Relaxed structures from a DFT study of these cases:
- a single Ru adatom on bare GaAs(110)
- a 2-atom Ru cluster on bare GaAs(110)
- a 3-atom Ru cluster on bare GaAs(110)

They can include metastable forms and reference structures, such as a clean host or a free molecule. Learned potentials proposed many of the starting structures, and made any amorphous part.

A slab (As30Ga30Ru), relaxed in r2SCAN+rVV10 with the first 24 atoms held:
61
Lattice="11.9803 0 0 0 11.2952 0 0 0 27" pbc="T T F"
As 1.997 1.584 2
As 5.99 1.584 2
As 9.984 1.584 2
As 1.997 7.231 2
As 5.99 7.231 2
As 9.984 7.231 2
Ga 0 0.396 2.671
Ga 3.993 0.396 2.671
Ga 7.987 0.396 2.671
Ga 0 6.044 2.671
Ga 3.993 6.044 2.671
Ga 7.987 6.044 2.671
Ga 1.997 2.787 4.159
Ga 5.99 2.787 4.159
Ga 9.984 2.787 4.159
As 0 4.21 4.238
As 3.993 4.21 4.238
As 7.987 4.21 4.238
Ga 1.997 8.434 4.159
Ga 5.99 8.434 4.159
Ga 9.984 8.434 4.159
As 0 9.858 4.238
As 3.993 9.858 4.238
As 7.987 9.858 4.238
As 2.013 6.947 6.12
Ga 3.991 0.033 6.218
Ga 7.983 0.02 6.235
Ga 0.004 0.053 6.21
As 1.998 1.459 6.232
As 6.006 7.067 6.242
As 9.979 7.073 6.24
As 5.984 1.466 6.252
As 9.982 1.46 6.253
Ga 4.046 5.584 6.26
Ga 7.995 5.614 6.258
Ga 11.937 5.592 6.26
Ga 1.966 8.365 8.024
As 0.026 9.847 8.109
As 3.974 9.83 8.158
As 7.996 9.867 8.212
Ga 1.984 2.76 8.335
As 0 4.229 8.315
As 7.996 4.187 8.273
As 3.955 4.251 8.324
Ga 6.003 8.445 8.296
Ga 10 8.442 8.308
Ga 10.006 2.739 8.391
Ga 5.963 2.803 8.362
Ga 3.943 6.244 9.747
Ga 3.987 0.327 9.802
Ga 7.945 0.364 9.827
Ga 7.952 6.056 9.802
Ga 11.916 6.183 9.774
Ru 1.793 10.044 9.901
As 1.903 1.335 10.348
Ga 11.722 11.208 10.309
As 1.905 7.49 10.39
As 5.952 1.539 10.484
As 5.989 7.297 10.479
As 9.913 7.303 10.491
As 9.931 1.523 10.555

A slab (As30Ga30Ru), relaxed in r2SCAN+rVV10 with the first 24 atoms held:
61
Lattice="11.9803 0 0 0 11.2952 0 0 0 27" pbc="T T F"
As 1.997 1.584 2
As 5.99 1.584 2
As 9.984 1.584 2
As 1.997 7.231 2
As 5.99 7.231 2
As 9.984 7.231 2
Ga 0 0.396 2.671
Ga 3.993 0.396 2.671
Ga 7.987 0.396 2.671
Ga 0 6.044 2.671
Ga 3.993 6.044 2.671
Ga 7.987 6.044 2.671
Ga 1.997 2.787 4.159
Ga 5.99 2.787 4.159
Ga 9.984 2.787 4.159
As 0 4.21 4.238
As 3.993 4.21 4.238
As 7.987 4.21 4.238
Ga 1.997 8.434 4.159
Ga 5.99 8.434 4.159
Ga 9.984 8.434 4.159
As 0 9.858 4.238
As 3.993 9.858 4.238
As 7.987 9.858 4.238
As 6.005 1.302 6.122
As 1.989 1.423 6.238
As 9.999 1.422 6.241
Ga 3.995 5.697 6.212
Ga 7.982 5.678 6.22
Ga 11.973 5.666 6.235
As 1.992 7.105 6.25
As 5.99 7.103 6.23
As 9.976 7.113 6.253
Ga 3.95 11.239 6.262
Ga 8.041 11.235 6.258
Ga 0.007 11.264 6.255
Ga 5.959 2.709 8.033
As 4.008 4.19 8.105
As 0.004 4.219 8.214
As 7.966 4.189 8.166
Ga 2.002 2.788 8.307
Ga 9.99 2.8 8.3
Ga 5.988 8.406 8.33
As 0.016 9.838 8.272
As 3.998 9.873 8.316
As 7.956 9.898 8.321
Ga 2.024 8.386 8.385
Ga 9.966 8.454 8.361
Ga 11.95 0.41 9.804
Ga 3.938 0.53 9.774
Ga 7.947 0.588 9.751
Ga 8.009 5.984 9.8
Ga 11.951 6.013 9.828
Ru 5.787 4.389 9.886
Ga 3.724 5.54 10.287
As 5.902 6.953 10.317
As 5.91 1.832 10.395
As 1.933 1.65 10.491
As 9.986 1.649 10.483
As 1.956 7.169 10.549
As 9.966 7.197 10.491

A slab (As30Ga30Ru), relaxed in PBEsol with the first 24 atoms held:
61
Lattice="11.9803 0 0 0 11.2952 0 0 0 27" pbc="T T F"
As 1.997 1.584 2
As 5.99 1.584 2
As 9.984 1.584 2
As 1.997 7.231 2
As 5.99 7.231 2
As 9.984 7.231 2
Ga 0 0.396 2.671
Ga 3.993 0.396 2.671
Ga 7.987 0.396 2.671
Ga 0 6.044 2.671
Ga 3.993 6.044 2.671
Ga 7.987 6.044 2.671
Ga 1.997 2.787 4.159
Ga 5.99 2.787 4.159
Ga 9.984 2.787 4.159
As 0 4.21 4.238
As 3.993 4.21 4.238
As 7.987 4.21 4.238
Ga 1.997 8.434 4.159
Ga 5.99 8.434 4.159
Ga 9.984 8.434 4.159
As 0 9.858 4.238
As 3.993 9.858 4.238
As 7.987 9.858 4.238
As 6.008 1.277 6.102
As 1.986 1.427 6.242
As 10 1.43 6.247
Ga 3.991 5.709 6.206
Ga 7.984 5.688 6.219
Ga 11.968 5.673 6.236
As 5.989 7.111 6.239
As 1.987 7.116 6.257
As 9.975 7.126 6.261
Ga 3.942 11.233 6.271
Ga 8.053 11.228 6.266
Ga 0.005 11.266 6.26
Ga 5.96 2.684 8.01
As 4.015 4.167 8.083
As 7.952 4.188 8.164
As 11.979 4.22 8.213
Ga 1.995 2.784 8.318
Ga 9.983 2.797 8.316
Ga 5.996 8.412 8.344
As 0.021 9.84 8.282
As 4.003 9.881 8.34
As 7.958 9.913 8.345
Ga 2.03 8.386 8.401
Ga 9.965 8.458 8.378
Ga 3.944 0.587 9.75
Ga 7.938 0.646 9.734
Ga 11.952 0.426 9.806
Ru 5.79 4.399 9.833
Ga 8.016 5.985 9.797
Ga 11.949 6.021 9.823
Ga 3.703 5.513 10.267
As 5.881 6.916 10.311
As 5.904 1.919 10.412
As 1.928 1.674 10.515
As 9.994 1.667 10.51
As 9.966 7.205 10.514
As 1.96 7.169 10.569

A slab (As30Ga30Ru), relaxed in rev-vdW-DF2 with the first 24 atoms held:
61
Lattice="11.9803 0 0 0 11.2952 0 0 0 27" pbc="T T F"
As 1.997 1.584 2
As 5.99 1.584 2
As 9.984 1.584 2
As 1.997 7.231 2
As 5.99 7.231 2
As 9.984 7.231 2
Ga 0 0.396 2.671
Ga 3.993 0.396 2.671
Ga 7.987 0.396 2.671
Ga 0 6.044 2.671
Ga 3.993 6.044 2.671
Ga 7.987 6.044 2.671
Ga 1.997 2.787 4.159
Ga 5.99 2.787 4.159
Ga 9.984 2.787 4.159
As 0 4.21 4.238
As 3.993 4.21 4.238
As 7.987 4.21 4.238
Ga 1.997 8.434 4.159
Ga 5.99 8.434 4.159
Ga 9.984 8.434 4.159
As 0 9.858 4.238
As 3.993 9.858 4.238
As 7.987 9.858 4.238
As 6.005 1.297 6.159
As 1.989 1.438 6.284
As 9.997 1.437 6.287
Ga 3.998 5.694 6.25
Ga 7.979 5.677 6.257
Ga 11.969 5.659 6.275
As 1.988 7.117 6.297
As 5.989 7.124 6.279
As 9.975 7.127 6.299
Ga 3.944 11.224 6.308
Ga 8.048 11.22 6.302
Ga 0.006 11.259 6.297
Ga 5.951 2.683 8.119
As 4.017 4.202 8.192
As 7.949 4.201 8.24
As 0 4.229 8.292
As 0.021 9.842 8.349
Ga 2.002 2.774 8.406
Ga 9.98 2.785 8.4
Ga 5.99 8.39 8.435
As 3.996 9.878 8.402
As 7.958 9.908 8.403
Ga 2.028 8.362 8.487
Ga 9.965 8.44 8.458
Ga 11.95 0.402 9.943
Ga 3.938 0.545 9.902
Ga 7.945 0.608 9.874
Ru 5.775 4.403 9.998
Ga 7.993 5.971 9.95
Ga 11.937 6.006 9.97
Ga 3.683 5.493 10.483
As 5.865 6.966 10.476
As 1.925 1.687 10.65
As 9.993 1.683 10.645
As 5.907 1.89 10.554
As 9.95 7.224 10.648
As 1.946 7.198 10.714

A slab (As30Ga30Ru2), relaxed in r2SCAN+rVV10 with the first 24 atoms held:
62
Lattice="11.9803 0 0 0 11.2952 0 0 0 27" pbc="T T F"
As 1.997 1.584 2
As 5.99 1.584 2
As 9.984 1.584 2
As 1.997 7.231 2
As 5.99 7.231 2
As 9.984 7.231 2
Ga 0 0.396 2.671
Ga 3.993 0.396 2.671
Ga 7.987 0.396 2.671
Ga 0 6.044 2.671
Ga 3.993 6.044 2.671
Ga 7.987 6.044 2.671
Ga 1.997 2.787 4.159
Ga 5.99 2.787 4.159
Ga 9.984 2.787 4.159
As 0 4.21 4.238
As 3.993 4.21 4.238
As 7.987 4.21 4.238
Ga 1.997 8.434 4.159
Ga 5.99 8.434 4.159
Ga 9.984 8.434 4.159
As 0 9.858 4.238
As 3.993 9.858 4.238
As 7.987 9.858 4.238
Ga 0.002 0.022 6.232
Ga 4.042 0.001 6.211
Ga 7.99 0.032 6.21
As 2.015 1.422 6.239
As 6.013 1.466 6.248
Ga 3.965 5.599 6.239
Ga 11.961 5.637 6.229
As 5.983 7 6.174
As 1.982 7.057 6.232
As 9.98 1.479 6.271
Ga 8.033 5.619 6.259
As 9.993 7.114 6.258
As 7.914 9.806 8.126
As 4.002 4.085 8.199
As 0.014 4.212 8.226
Ga 5.932 8.276 8.224
As 0.045 9.908 8.238
Ga 1.96 8.383 8.318
Ga 10.011 8.505 8.332
Ga 1.972 2.704 8.366
Ga 6.104 2.758 8.366
Ga 9.93 2.863 8.371
As 7.966 4.384 8.371
As 3.824 10.325 8.433
Ga 3.74 6.007 9.525
Ga 0.023 6.103 9.718
Ga 7.944 6.536 9.742
Ru 4.032 8.306 9.777
Ga 8.068 0.262 9.888
Ga 0.028 0.418 9.857
Ru 5.864 10.327 9.912
Ga 3.9 0.415 10.473
As 6.102 1.616 10.536
As 9.981 1.565 10.48
As 10.097 7.354 10.506
As 1.885 1.741 10.649
As 1.89 7.315 10.689
As 6.139 8.152 10.91

A slab (As30Ga30Ru2), relaxed in r2SCAN+rVV10 with the first 24 atoms held:
62
Lattice="11.9803 0 0 0 11.2952 0 0 0 27" pbc="T T F"
As 1.997 1.584 2
As 5.99 1.584 2
As 9.984 1.584 2
As 1.997 7.231 2
As 5.99 7.231 2
As 9.984 7.231 2
Ga 0 0.396 2.671
Ga 3.993 0.396 2.671
Ga 7.987 0.396 2.671
Ga 0 6.044 2.671
Ga 3.993 6.044 2.671
Ga 7.987 6.044 2.671
Ga 1.997 2.787 4.159
Ga 5.99 2.787 4.159
Ga 9.984 2.787 4.159
As 0 4.21 4.238
As 3.993 4.21 4.238
As 7.987 4.21 4.238
Ga 1.997 8.434 4.159
Ga 5.99 8.434 4.159
Ga 9.984 8.434 4.159
As 0 9.858 4.238
As 3.993 9.858 4.238
As 7.987 9.858 4.238
As 5.971 1.346 6.159
As 1.98 1.425 6.242
Ga 4.045 5.66 6.2
Ga 7.994 5.672 6.219
Ga 11.977 5.669 6.234
As 2.011 7.068 6.239
Ga 3.951 11.25 6.234
Ga 11.962 11.287 6.229
As 9.993 1.46 6.253
As 6.021 7.114 6.252
As 9.977 7.128 6.274
Ga 8.03 11.271 6.265
Ga 5.879 2.705 8.145
As 7.919 4.144 8.136
As 0.039 4.259 8.237
As 3.997 9.729 8.187
As 0.015 9.857 8.225
Ga 1.971 2.756 8.326
Ga 10.014 2.836 8.341
As 3.853 4.66 8.409
Ga 1.968 8.347 8.368
Ga 6.101 8.415 8.368
Ga 9.927 8.511 8.378
As 7.966 10.043 8.383
Ga 3.78 0.357 9.519
Ga 0.052 0.443 9.73
Ga 7.971 0.872 9.8
Ru 4.067 2.645 9.793
Ru 5.909 4.663 9.914
Ga 8.072 5.897 9.93
Ga 0.026 6.059 9.861
Ga 3.93 6.081 10.418
As 10.133 1.699 10.525
As 9.984 7.216 10.49
As 6.101 7.282 10.539
As 1.895 7.368 10.645
As 1.9 1.697 10.677
As 6.177 2.49 10.906

A slab (As30Ga30Ru2), relaxed in PBEsol with the first 24 atoms held:
62
Lattice="11.9803 0 0 0 11.2952 0 0 0 27" pbc="T T F"
As 1.997 1.584 2
As 5.99 1.584 2
As 9.984 1.584 2
As 1.997 7.231 2
As 5.99 7.231 2
As 9.984 7.231 2
Ga 0 0.396 2.671
Ga 3.993 0.396 2.671
Ga 7.987 0.396 2.671
Ga 0 6.044 2.671
Ga 3.993 6.044 2.671
Ga 7.987 6.044 2.671
Ga 1.997 2.787 4.159
Ga 5.99 2.787 4.159
Ga 9.984 2.787 4.159
As 0 4.21 4.238
As 3.993 4.21 4.238
As 7.987 4.21 4.238
Ga 1.997 8.434 4.159
Ga 5.99 8.434 4.159
Ga 9.984 8.434 4.159
As 0 9.858 4.238
As 3.993 9.858 4.238
As 7.987 9.858 4.238
Ga 11.952 0 6.229
As 5.976 1.331 6.153
As 1.978 1.422 6.238
Ga 0 5.689 6.225
Ga 4.053 5.657 6.209
Ga 7.985 5.676 6.217
As 2.02 7.08 6.248
Ga 3.953 11.245 6.239
As 9.985 1.477 6.261
As 6.019 7.13 6.262
As 9.972 7.136 6.282
Ga 8.032 11.262 6.264
As 7.881 4.149 8.149
Ga 5.97 2.568 8.232
As 0.051 4.283 8.231
As 4.014 9.732 8.202
As 0.016 9.872 8.232
Ga 1.97 2.763 8.31
Ga 10.021 2.872 8.344
As 3.838 4.709 8.444
Ga 1.971 8.361 8.378
Ga 6.127 8.414 8.395
Ga 9.925 8.524 8.384
As 7.974 10.066 8.402
Ga 3.766 0.396 9.494
Ga 0.05 0.499 9.697
Ga 7.965 0.992 9.699
Ru 4.06 2.704 9.769
Ru 5.877 4.762 9.923
Ga 8.076 5.918 9.941
Ga 0.03 6.086 9.851
As 10.136 1.747 10.536
Ga 3.917 6.141 10.486
As 9.986 7.238 10.507
As 6.117 7.314 10.599
As 1.919 1.737 10.679
As 1.873 7.419 10.671
As 6.132 2.633 10.947

A slab (As30Ga30Ru2), relaxed in rev-vdW-DF2 with the first 24 atoms held:
62
Lattice="11.9803 0 0 0 11.2952 0 0 0 27" pbc="T T F"
As 1.997 1.584 2
As 5.99 1.584 2
As 9.984 1.584 2
As 1.997 7.231 2
As 5.99 7.231 2
As 9.984 7.231 2
Ga 0 0.396 2.671
Ga 3.993 0.396 2.671
Ga 7.987 0.396 2.671
Ga 0 6.044 2.671
Ga 3.993 6.044 2.671
Ga 7.987 6.044 2.671
Ga 1.997 2.787 4.159
Ga 5.99 2.787 4.159
Ga 9.984 2.787 4.159
As 0 4.21 4.238
As 3.993 4.21 4.238
As 7.987 4.21 4.238
Ga 1.997 8.434 4.159
Ga 5.99 8.434 4.159
Ga 9.984 8.434 4.159
As 0 9.858 4.238
As 3.993 9.858 4.238
As 7.987 9.858 4.238
As 5.97 1.345 6.188
As 1.981 1.438 6.28
As 9.985 1.484 6.303
Ga 4.067 5.622 6.264
Ga 0.002 5.672 6.27
Ga 7.991 5.657 6.266
As 2.03 7.072 6.286
As 6.024 7.131 6.299
As 9.975 7.138 6.324
Ga 3.947 11.237 6.274
Ga 8.036 11.252 6.312
Ga 11.954 11.288 6.27
Ga 5.875 2.671 8.233
As 7.876 4.159 8.248
As 0.04 4.276 8.31
As 4.014 9.729 8.262
As 0.023 9.866 8.296
Ga 1.986 2.761 8.396
Ga 10.007 2.833 8.447
Ga 1.976 8.332 8.456
Ga 6.13 8.4 8.471
Ga 9.923 8.507 8.47
As 7.976 10.07 8.478
As 3.839 4.739 8.559
Ga 3.82 0.366 9.643
Ga 0.066 0.447 9.857
Ga 7.94 0.962 9.922
Ru 4.068 2.691 9.897
Ga 0.03 6.052 10
Ru 5.883 4.767 10.068
Ga 8.089 5.9 10.136
As 10.157 1.741 10.689
Ga 3.939 6.149 10.71
As 10 7.263 10.654
As 6.132 7.375 10.732
As 1.916 1.754 10.826
As 1.869 7.44 10.799
As 6.13 2.635 11.121

A slab (As30Ga30Ru3), relaxed in r2SCAN+rVV10 with the first 24 atoms held:
63
Lattice="11.9803 0 0 0 11.2952 0 0 0 27" pbc="T T F"
As 1.997 1.584 2
As 5.99 1.584 2
As 9.984 1.584 2
As 1.997 7.231 2
As 5.99 7.231 2
As 9.984 7.231 2
Ga 0 0.396 2.671
Ga 3.993 0.396 2.671
Ga 7.987 0.396 2.671
Ga 0 6.044 2.671
Ga 3.993 6.044 2.671
Ga 7.987 6.044 2.671
Ga 1.997 2.787 4.159
Ga 5.99 2.787 4.159
Ga 9.984 2.787 4.159
As 0 4.21 4.238
As 3.993 4.21 4.238
As 7.987 4.21 4.238
Ga 1.997 8.434 4.159
Ga 5.99 8.434 4.159
Ga 9.984 8.434 4.159
As 0 9.858 4.238
As 3.993 9.858 4.238
As 7.987 9.858 4.238
As 9.966 1.323 6.164
As 2.004 1.44 6.231
Ga 4.002 5.633 6.243
Ga 0.016 5.657 6.238
Ga 8.024 5.731 6.182
As 5.985 7.076 6.23
As 10.029 7.136 6.247
Ga 0.039 11.267 6.228
Ga 3.962 11.267 6.229
Ga 7.913 11.278 6.226
As 5.937 1.433 6.256
As 2.009 7.092 6.251
As 0.01 4.138 8.115
As 7.951 9.809 8.187
As 3.984 9.851 8.229
Ga 10.111 2.389 8.312
Ga 2.036 2.806 8.309
As 4.038 4.226 8.253
Ga 5.963 8.374 8.329
Ga 10.043 8.54 8.322
As 0.029 9.945 8.293
Ga 5.96 2.702 8.402
As 8.193 4.63 8.374
Ga 1.97 8.414 8.36
Ga 7.619 0.356 9.621
Ga 4.006 0.462 9.719
Ga 0.014 0.647 9.701
Ru 8.014 2.686 9.77
Ga 3.902 6.045 9.862
Ga 9.649 6.771 9.923
Ru 10.121 4.325 9.959
Ga 0.142 5.626 10.215
Ru 7.6 5.678 10.367
As 2.051 1.661 10.481
As 1.912 7.219 10.533
As 5.854 7.276 10.507
As 5.851 1.552 10.827
As 10.206 1.937 10.844
As 8.549 4.081 11.808

A slab (As30Ga30Ru3), relaxed in PBEsol with the first 24 atoms held:
63
Lattice="11.9803 0 0 0 11.2952 0 0 0 27" pbc="T T F"
As 1.997 1.584 2
As 5.99 1.584 2
As 9.984 1.584 2
As 1.997 7.231 2
As 5.99 7.231 2
As 9.984 7.231 2
Ga 0 0.396 2.671
Ga 3.993 0.396 2.671
Ga 7.987 0.396 2.671
Ga 0 6.044 2.671
Ga 3.993 6.044 2.671
Ga 7.987 6.044 2.671
Ga 1.997 2.787 4.159
Ga 5.99 2.787 4.159
Ga 9.984 2.787 4.159
As 0 4.21 4.238
As 3.993 4.21 4.238
As 7.987 4.21 4.238
Ga 1.997 8.434 4.159
Ga 5.99 8.434 4.159
Ga 9.984 8.434 4.159
As 0 9.858 4.238
As 3.993 9.858 4.238
As 7.987 9.858 4.238
As 9.966 1.317 6.158
As 2.003 1.448 6.241
Ga 3.998 5.638 6.242
Ga 0.018 5.66 6.241
Ga 8.026 5.739 6.178
As 5.984 7.078 6.231
Ga 0.043 11.266 6.235
Ga 3.961 11.27 6.235
Ga 7.907 11.281 6.228
As 5.935 1.443 6.263
As 2.01 7.101 6.257
As 10.033 7.145 6.259
As 11.977 4.135 8.124
As 7.946 9.801 8.188
As 3.992 9.855 8.241
Ga 10.107 2.36 8.321
Ga 2.033 2.807 8.326
As 4.036 4.23 8.251
Ga 5.961 8.362 8.337
Ga 10.054 8.552 8.337
As 0.042 9.957 8.312
Ga 5.967 2.718 8.411
As 8.201 4.625 8.374
Ga 1.976 8.414 8.376
Ga 7.605 0.362 9.61
Ga 4.032 0.499 9.703
Ga 0.021 0.696 9.685
Ru 8.026 2.687 9.787
Ru 10.13 4.33 9.944
Ga 3.898 6.054 9.854
Ga 9.626 6.777 9.928
Ga 0.14 5.651 10.22
Ru 7.596 5.653 10.369
As 2.069 1.68 10.509
As 5.874 7.256 10.516
As 1.917 7.239 10.562
As 5.865 1.615 10.839
As 10.212 1.994 10.878
As 8.575 4.075 11.817

A slab (As30Ga30Ru3), relaxed in rev-vdW-DF2 with the first 24 atoms held:
63
Lattice="11.9803 0 0 0 11.2952 0 0 0 27" pbc="T T F"
As 1.997 1.584 2
As 5.99 1.584 2
As 9.984 1.584 2
As 1.997 7.231 2
As 5.99 7.231 2
As 9.984 7.231 2
Ga 0 0.396 2.671
Ga 3.993 0.396 2.671
Ga 7.987 0.396 2.671
Ga 0 6.044 2.671
Ga 3.993 6.044 2.671
Ga 7.987 6.044 2.671
Ga 1.997 2.787 4.159
Ga 5.99 2.787 4.159
Ga 9.984 2.787 4.159
As 0 4.21 4.238
As 3.993 4.21 4.238
As 7.987 4.21 4.238
Ga 1.997 8.434 4.159
Ga 5.99 8.434 4.159
Ga 9.984 8.434 4.159
As 0 9.858 4.238
As 3.993 9.858 4.238
As 7.987 9.858 4.238
As 9.965 1.336 6.206
Ga 8.03 5.723 6.222
As 2.003 1.465 6.284
As 5.934 1.454 6.295
Ga 0.012 5.633 6.293
Ga 3.997 5.62 6.285
As 2.006 7.096 6.297
As 5.984 7.08 6.273
As 10.036 7.151 6.295
Ga 0.044 11.262 6.269
Ga 3.958 11.264 6.271
Ga 7.908 11.279 6.26
As 11.962 4.136 8.225
As 7.95 9.815 8.248
As 4.045 4.235 8.336
As 3.991 9.855 8.299
Ga 10.095 2.354 8.419
Ga 2.03 2.798 8.424
Ga 5.97 8.354 8.412
Ga 10.055 8.542 8.41
As 0.052 9.953 8.369
Ga 5.993 2.715 8.479
As 8.201 4.632 8.472
Ga 1.981 8.383 8.459
Ga 7.608 0.332 9.764
Ga 4.041 0.46 9.848
Ga 0.022 0.655 9.83
Ru 8.014 2.682 9.897
Ga 3.943 6.042 10.012
Ru 10.117 4.334 10.095
Ga 9.605 6.802 10.065
Ga 0.15 5.626 10.421
Ru 7.554 5.672 10.476
As 2.073 1.679 10.644
As 1.935 7.256 10.702
As 5.883 7.351 10.675
As 5.866 1.585 11.018
As 10.203 1.963 11.019
As 8.516 4.095 11.955
